Relaxed structures: P21/m Bi2In4S9(001) on F-43m TbNiSb(110)

2 cells of Bi2In4S9(001) on 3 of TbNiSb(110), with [010] along [1-1-2]; the film is strained by −1.5% and −1.7% in the plane and +1.5% along its normal. The learned potential PET-MAD placed the film on the substrate, for up to three pairs of terminations. DFT then relaxed up to 6 Å on each side of the interface, with the rest of the substrate held and the rest of the film rigid, and the same atoms of each slab alone.

The strained slab of P21/m Bi2In4S9(001) alone (16 Bi, 32 In and 72 S atoms), relaxed in r2SCAN+rVV10:
120
Lattice="4.466 6.3159 0 -8.932 6.3159 0 0 0 44.8" pbc="T T F"
S -0.104 2.306 6.607
S 2.129 5.464 6.607
Bi -3.635 6.471 7.045
Bi -1.403 9.629 7.042
S -3.293 3.765 7.303
S -1.059 6.924 7.302
In 1.91 3.241 7.519
In 4.142 6.399 7.519
S -6.625 6.038 7.582
S -4.392 9.197 7.581
S -3.714 6.435 9.578
S -1.481 9.593 9.576
In -3.157 3.749 9.895
S -0.69 4.38 9.946
In -0.925 6.907 9.894
S 1.542 7.538 9.946
S -6.923 8.769 9.969
S -4.69 11.926 9.969
Bi -6.537 6.103 10.194
Bi -4.304 9.26 10.194
In 0.323 3.655 12.054
In 2.556 6.813 12.054
S -4.067 4.38 12.163
S -1.834 7.537 12.163
S 0.261 1.329 12.865
S 2.494 4.487 12.865
S -5.08 7.44 13.738
S -2.847 10.598 13.738
In -2.941 5.954 13.799
In -0.708 9.111 13.799
S -0.882 4.473 14.184
S 1.351 7.631 14.184
In -0.82 2.08 15.233
In 1.413 5.238 15.233
Bi -6.434 6.007 15.567
Bi -4.201 9.165 15.567
S -4.267 4.527 15.717
S -2.034 7.685 15.717
S 1.564 2.781 16.088
S 3.797 5.939 16.088
S -1.762 2.724 17.538
S 0.471 5.881 17.538
S -4.857 7.291 17.909
S -2.624 10.449 17.909
Bi -2.692 5.798 18.062
Bi -0.459 8.956 18.062
In 0.621 3.42 18.391
In 2.854 6.578 18.391
S 0.677 1.027 19.449
S 2.91 4.185 19.449
In -6.193 5.868 19.825
In -3.96 9.026 19.825
S -4.056 4.379 19.886
S -1.823 7.537 19.886
S -0.464 4.174 20.753
S 1.769 7.332 20.753
S -5.061 7.436 21.463
S -2.828 10.594 21.463
In -0.534 1.857 21.579
In 1.698 5.014 21.579
Bi -2.663 5.773 23.333
Bi -0.43 8.931 23.333
S 0.496 1.157 23.678
S -2.288 3.138 23.7
S 2.729 4.315 23.678
S -0.055 6.296 23.7
In -5.962 8.094 23.726
In -3.729 11.252 23.726
S -5.491 5.378 24.119
S -3.258 8.536 24.119
S -2.655 5.752 25.943
S -0.422 8.91 25.943
In -2.19 3.042 26.33
In 0.043 6.2 26.33
S 0.287 3.66 26.378
S 2.52 6.817 26.378
S -5.86 8 26.354
S -3.627 11.158 26.354
Bi -5.485 5.369 26.726
Bi -3.252 8.527 26.726
In 1.299 2.965 28.488
In 3.532 6.123 28.488
S -3.091 3.689 28.597
S -0.858 6.847 28.597
S -7.695 6.954 29.299
S -5.462 10.112 29.299
In -1.965 5.263 30.232
S -4.104 6.75 30.171
In 0.268 8.421 30.232
S -1.871 9.908 30.171
S 0.094 3.783 30.617
S 2.327 6.941 30.617
In 0.156 1.39 31.666
In 2.389 4.548 31.666
Bi -5.458 5.317 32.001
Bi -3.225 8.475 32.001
S -3.291 3.837 32.151
S -1.058 6.995 32.151
S -6.392 8.406 32.522
S -4.159 11.564 32.522
S -0.808 1.957 34.114
S 1.425 5.115 34.114
S -3.824 6.621 34.284
S -1.591 9.779 34.284
Bi -1.707 5.206 34.486
Bi 0.526 8.364 34.486
In 1.562 2.625 34.84
In 3.796 5.783 34.84
S -7.029 6.469 35.35
S -4.796 9.627 35.35
S -3.06 3.825 36.36
S -0.827 6.983 36.36
In -4.796 5.686 36.489
In -2.563 8.844 36.489
S 0.923 2.623 37.719
S 3.156 5.781 37.719
In -7.898 6.44 37.705
In -5.665 9.597 37.705
S -4.139 7.633 38.148
S -1.906 10.791 38.148
